Relaxed structures: P63/mmc Mg(10-11) on P212121 BaGeO3(001)

3 cells of Mg(10-11) on 2 of BaGeO3(001), with [1-10-1] along [110]; the film is strained by −2.5% and −3.4% in the plane and +2.0% along its normal. The learned potential PET-MAD placed the film on the substrate, for up to three pairs of terminations. DFT then relaxed up to 6 Å on each side of the interface, with the rest of the substrate held and the rest of the film rigid, and the same atoms of each slab alone.

The interface (Ba12Ge12Mg30O36), relaxed in r2SCAN+rVV10:
90
Lattice="4.5937 5.7 0 -4.5937 5.7 0 0 0 43.2" pbc="T T F"
O -3.515 5.239 6.633
O 1.078 5.239 6.633
Ba -1.291 6.708 7.037
Ba 3.303 6.708 7.037
O 1.075 2.298 7.565
O 1.075 7.998 7.565
Ge 0.785 3.985 7.748
Ge 0.784 9.685 7.748
O -1.013 4.011 8.087
O -1.013 9.711 8.087
O -3.312 4.425 9.448
O 1.282 4.425 9.448
Ge -1.535 4.561 9.716
Ge 3.059 4.561 9.716
O -1.24 6.267 9.801
O 3.354 6.267 9.801
Ba 0.997 1.797 10.521
Ba 0.997 7.497 10.521
O -1.189 3.496 11.021
O -1.189 9.196 11.021
O -3.424 6.344 12.895
O 1.17 6.344 12.895
Ba -1.04 4.665 13.371
Ba 3.554 4.665 13.371
O 1.196 3.449 14.026
O 1.196 9.149 14.026
Ge -3.106 7.454 14.175
Ge 1.488 7.454 14.175
O -1.322 1.648 14.492
O -1.322 7.348 14.492
O -3.618 6.902 15.816
O 0.975 6.902 15.816
Ge -0.809 1.097 16.134
Ge -0.809 6.797 16.134
O -1.101 5.101 16.283
O 3.493 5.101 16.283
Ba 1.257 3.885 16.937
Ba 1.257 9.585 16.937
O -1.127 2.206 17.414
O -1.127 7.906 17.414
O -3.51 4.991 19.291
O 1.084 4.985 19.35
Ba -1.299 6.67 19.766
Ba 3.319 6.686 19.764
O 1.069 7.891 20.424
O 1.075 2.189 20.481
Ge 0.788 3.881 20.636
Ge 0.754 9.579 20.562
O -1.02 9.664 20.897
O -0.99 3.957 20.968
O -3.342 4.454 22.189
O 1.335 4.402 22.286
Ge 3.131 4.562 22.545
O 3.382 6.268 22.549
Ge -1.581 4.575 22.554
O -1.273 6.27 22.578
Ba 1.009 7.337 23.262
Ba 0.979 1.759 23.352
O -1.039 9.177 23.815
O -1.341 3.466 23.855
Mg -0.6 9.635 25.729
Mg -1.793 3.906 25.773
Mg 1.104 3.999 26.587
Mg 2.664 6.579 26.748
Mg -0.486 6.585 26.757
Mg -3.501 6.402 26.864
Mg 1.086 8.67 28.32
Mg -0.473 2.767 28.814
Mg -1.942 8.465 28.828
Mg -1.96 5.426 29.317
Mg 4.139 5.428 29.313
Mg 1.088 5.524 29.291
Mg 1.089 1.6 31.407
Mg -0.442 7.3 31.407
Mg 2.62 7.3 31.407
Mg -0.441 4.259 31.8
Mg 2.622 4.259 31.8
Mg 1.091 9.959 31.8
Mg -1.971 6.044 33.876
Mg 1.092 6.044 33.876
Mg 4.154 6.044 33.876
Mg -1.966 3.008 34.273
Mg 1.097 3.008 34.273
Mg -0.434 8.708 34.273
Mg -3.499 4.786 36.386
Mg -0.436 4.786 36.386
Mg 2.626 4.786 36.386
Mg -0.43 1.733 36.724
Mg -1.961 7.433 36.724
Mg 1.101 7.433 36.724

The strained slab of P63/mmc Mg(10-11) alone (Mg30), relaxed in r2SCAN+rVV10:
30
Lattice="4.5937 5.7 0 -4.5937 5.7 0 0 0 24" pbc="T T F"
Mg -1.982 4.03 6.788
Mg 1.08 4.03 6.788
Mg -0.451 9.73 6.788
Mg -3.514 6.676 7.098
Mg -0.452 6.676 7.098
Mg 2.611 6.676 7.098
Mg -0.452 2.754 9.235
Mg -1.983 8.454 9.235
Mg 1.08 8.454 9.235
Mg -1.983 5.424 9.658
Mg 1.079 5.424 9.658
Mg 4.142 5.424 9.658
Mg 1.079 1.518 11.803
Mg -0.453 7.218 11.803
Mg 2.61 7.218 11.803
Mg -0.451 4.176 12.196
Mg 2.611 4.176 12.196
Mg 1.08 9.877 12.196
Mg -1.981 5.962 14.272
Mg 1.081 5.962 14.272
Mg 4.144 5.962 14.272
Mg -1.976 2.925 14.669
Mg 1.086 2.925 14.669
Mg -0.445 8.626 14.669
Mg -3.509 4.704 16.782
Mg -0.447 4.704 16.782
Mg 2.616 4.704 16.782
Mg -0.441 1.651 17.12
Mg -1.972 7.351 17.12
Mg 1.091 7.351 17.12
